Relaxed structures from a DFT study of these cases:
- bis(cyclopentadienyl)dihydridomolybdenum adsorbed on TiN(111), with a full layer of O in the places of the next N, and H on one O in three
- the reaction O-H* + MoCp2H2 → O-MoH(C5H5)2* + H2 (MoCp2H2 = bis(cyclopentadienyl)dihydridomolybdenum) on TiN(111), with a full layer of O in the places of the next N, and H on one O in three
- the reaction O-H* + MoCp2H2 → O-MoH2(C5H5)* + CpH (MoCp2H2 = bis(cyclopentadienyl)dihydridomolybdenum) on TiN(111), with a full layer of O in the places of the next N, and H on one O in three

They can include metastable forms and reference structures, such as a clean host or a free molecule. Learned potentials proposed many of the starting structures, and made any amorphous part.

A slab (C10H14MoN36O24Ti48), relaxed in r2SCAN+rVV10 with the first 48 atoms held:
133
Lattice="10.3475 0 0 -5.1737 8.9612 0 0 0 30" pbc="T T F"
O 1.725 0 6
O 6.898 0 6
O -0.862 1.494 6
O 4.312 1.494 6
O 1.725 2.987 6
O 6.898 2.987 6
O -0.862 4.481 6
O 4.312 4.481 6
O -3.449 5.974 6
O 1.725 5.974 6
O -0.862 7.468 6
O 4.312 7.468 6
Ti 3.449 0 6.95
Ti 8.623 0 6.95
Ti 0.862 1.494 6.95
Ti 6.036 1.494 6.95
Ti -1.725 2.987 6.95
Ti 3.449 2.987 6.95
Ti 0.862 4.481 6.95
Ti 6.036 4.481 6.95
Ti -1.725 5.974 6.95
Ti 3.449 5.974 6.95
Ti -4.312 7.468 6.95
Ti 0.862 7.468 6.95
N 0 0 8.169
N 5.174 0 8.169
N 2.587 1.494 8.169
N 7.761 1.494 8.169
N 0 2.987 8.169
N 5.174 2.987 8.169
N -2.587 4.481 8.169
N 2.587 4.481 8.169
N 0 5.974 8.169
N 5.174 5.974 8.169
N -2.587 7.468 8.169
N 2.587 7.468 8.169
Ti 1.725 0 9.389
Ti 6.898 0 9.389
Ti -0.862 1.494 9.389
Ti 4.312 1.494 9.389
Ti 1.725 2.987 9.389
Ti 6.898 2.987 9.389
Ti -0.862 4.481 9.389
Ti 4.312 4.481 9.389
Ti -3.449 5.974 9.389
Ti 1.725 5.974 9.389
Ti -0.862 7.468 9.389
Ti 4.312 7.468 9.389
N 0.859 1.493 10.61
N 6.036 1.501 10.61
N -1.719 2.985 10.62
N 3.456 2.991 10.609
N 0.859 4.475 10.616
N 6.038 4.482 10.616
N -1.725 5.972 10.611
N 3.444 5.976 10.62
N 0.862 7.464 10.609
N 6.035 7.466 10.609
N -1.727 8.959 10.604
N 3.444 8.956 10.616
Ti 5.182 0.001 11.82
Ti 2.584 1.506 11.809
Ti 7.75 1.489 11.847
Ti 5.178 2.999 11.848
Ti -2.578 4.475 11.839
Ti 2.586 4.464 11.85
Ti 0.003 5.967 11.842
Ti 5.167 5.979 11.832
Ti -2.592 7.461 11.841
Ti 2.565 7.47 11.845
Ti 5.168 8.959 11.835
Ti 0.014 2.971 11.854
N 4.317 1.506 13.036
N -0.863 7.437 13.031
N -3.468 8.947 13.031
N -0.858 1.509 13.072
N 1.71 2.991 13.068
N 6.887 2.992 13.076
N -0.864 4.482 13.086
N 4.321 4.469 13.071
N -3.448 5.98 13.076
N 1.73 5.988 13.077
N 4.313 7.467 13.075
N 1.735 8.947 13.07
Ti -1.717 8.937 14.134
Ti 0.903 1.446 14.216
Ti 6.069 1.436 14.235
Ti 3.388 2.987 14.227
Ti 3.484 5.903 14.246
Ti 0.778 7.493 14.245
Ti 8.674 0.065 14.254
Ti 8.55 2.995 14.272
Ti 6.075 4.545 14.276
Ti 0.887 4.553 14.268
Ti -1.729 5.987 14.324
Ti -4.307 7.463 14.331
O 5.082 0.056 15.305
O 7.75 1.483 15.263
O -2.579 4.49 15.273
O 2.589 4.468 15.263
O -0.004 5.984 15.275
O 5.169 5.988 15.268
O -2.573 7.538 15.31
O 5.175 8.951 15.25
O 2.682 1.41 15.366
O 0.01 2.974 15.387
O 5.169 2.978 15.359
O 2.579 7.469 15.39
H 4.976 2.766 16.3
H 0.101 2.922 16.359
H 2.63 7.431 16.351
H 1.019 0.759 16.83
Mo 3.51 0.495 17.06
H -0.289 6.937 17.242
H 3.975 2.068 17.398
H 1.893 3.302 17.495
H 6.394 0.224 17.559
C 1.404 1.101 17.789
C -0.513 7.779 17.88
C 1.404 2.542 18.093
C 0.298 8.947 18.067
C -1.691 7.95 18.681
H -2.511 7.255 18.761
C 0.681 0.492 18.899
C 4.814 0.837 18.986
H -4.753 8.404 18.953
H 5.163 1.803 19.312
C 0.818 2.73 19.315
C 3.597 0.236 19.363
C 0.349 1.457 19.806
H 0.734 3.671 19.843
H 2.852 0.681 20.003
H -0.189 1.307 20.733

A slab (C5H10MoN36O24Ti48), relaxed in r2SCAN+rVV10 with the first 48 atoms held:
124
Lattice="10.3475 0 0 -5.1737 8.9612 0 0 0 30" pbc="T T F"
O 1.725 0 6
O 6.898 0 6
O -0.862 1.494 6
O 4.311 1.494 6
O 1.725 2.987 6
O 6.898 2.987 6
O -0.862 4.481 6
O 4.311 4.481 6
O -3.449 5.974 6
O 1.725 5.974 6
O -0.862 7.468 6
O 4.312 7.468 6
Ti 3.449 0 6.95
Ti 8.623 0 6.95
Ti 0.862 1.494 6.95
Ti 6.036 1.494 6.95
Ti -1.725 2.987 6.95
Ti 3.449 2.987 6.95
Ti 0.862 4.481 6.95
Ti 6.036 4.481 6.95
Ti -1.725 5.974 6.95
Ti 3.449 5.974 6.95
Ti -4.311 7.468 6.95
Ti 0.862 7.468 6.95
N 0 0 8.169
N 5.174 0 8.169
N 2.587 1.494 8.169
N 7.761 1.494 8.169
N 0 2.987 8.169
N 5.174 2.987 8.169
N -2.587 4.481 8.169
N 2.587 4.481 8.169
N 0 5.974 8.169
N 5.174 5.974 8.169
N -2.587 7.468 8.169
N 2.587 7.468 8.169
Ti 1.725 0 9.389
Ti 6.898 0 9.389
Ti -0.862 1.494 9.389
Ti 4.311 1.494 9.389
Ti 1.725 2.987 9.389
Ti 6.898 2.987 9.389
Ti -0.862 4.481 9.389
Ti 4.311 4.481 9.389
Ti -3.449 5.974 9.389
Ti 1.725 5.974 9.389
Ti -0.862 7.468 9.389
Ti 4.312 7.468 9.389
N 3.444 0.001 10.61
N 0.861 1.494 10.616
N 6.035 1.502 10.611
N -1.72 2.983 10.613
N 3.452 2.989 10.615
N 0.86 4.472 10.611
N 6.034 4.479 10.613
N -1.73 5.975 10.609
N 3.449 5.977 10.614
N -4.312 7.468 10.612
N 0.864 7.468 10.608
N 3.45 8.956 10.613
Ti 5.177 0.014 11.812
Ti 10.346 0 11.843
Ti 2.592 1.495 11.838
Ti 7.758 1.486 11.845
Ti 5.175 2.992 11.845
Ti -2.58 4.476 11.834
Ti 2.58 4.485 11.847
Ti 0.004 5.964 11.811
Ti 5.172 5.971 11.844
Ti -2.591 7.471 11.841
Ti 2.573 7.467 11.844
Ti 0.001 2.986 11.856
N 6.919 0 13.05
N -0.874 7.471 13.031
N -0.859 1.502 13.075
N 4.31 1.488 13.077
N 1.703 2.996 13.075
N 6.876 2.973 13.071
N -0.86 4.476 13.07
N 4.311 4.466 13.07
N 1.74 5.975 13.052
N 6.89 5.98 13.055
N 4.321 7.467 13.086
N -3.446 8.95 13.069
Ti 0.831 7.475 14.145
Ti 0.893 1.427 14.249
Ti 6.061 1.4 14.249
Ti 3.359 3.003 14.249
Ti 6.064 4.534 14.245
Ti 0.885 4.558 14.244
Ti -1.764 5.918 14.237
Ti 3.437 0.02 14.287
Ti 8.681 0.055 14.271
Ti 8.534 2.97 14.251
Ti 3.499 5.914 14.265
Ti -4.302 7.458 14.316
O 2.59 1.499 15.265
O 7.749 1.478 15.272
O 2.572 4.493 15.271
O 7.756 4.467 15.255
O 5.181 5.966 15.274
O -0.058 6.096 15.315
O -2.492 7.439 15.323
O -0.011 8.879 15.319
O -5.16 8.954 15.28
O -0.009 3.003 15.386
O 5.166 2.974 15.387
O 2.568 7.462 15.365
H -0.02 3.036 16.348
H 5.181 3.021 16.348
H 2.323 7.421 16.305
Mo -0.759 7.352 16.914
H 2.989 0.873 17.287
H -1.13 5.794 17.403
H 0.815 6.948 17.393
C 3.416 0.091 17.895
H -3.43 7.568 18.049
H 5.55 0.733 18.212
C -2.426 7.858 18.317
C 4.762 0.017 18.382
C -1.518 7.086 19.087
C -0.281 7.768 19.126
H -1.729 6.135 19.547
H 0.611 7.422 19.62
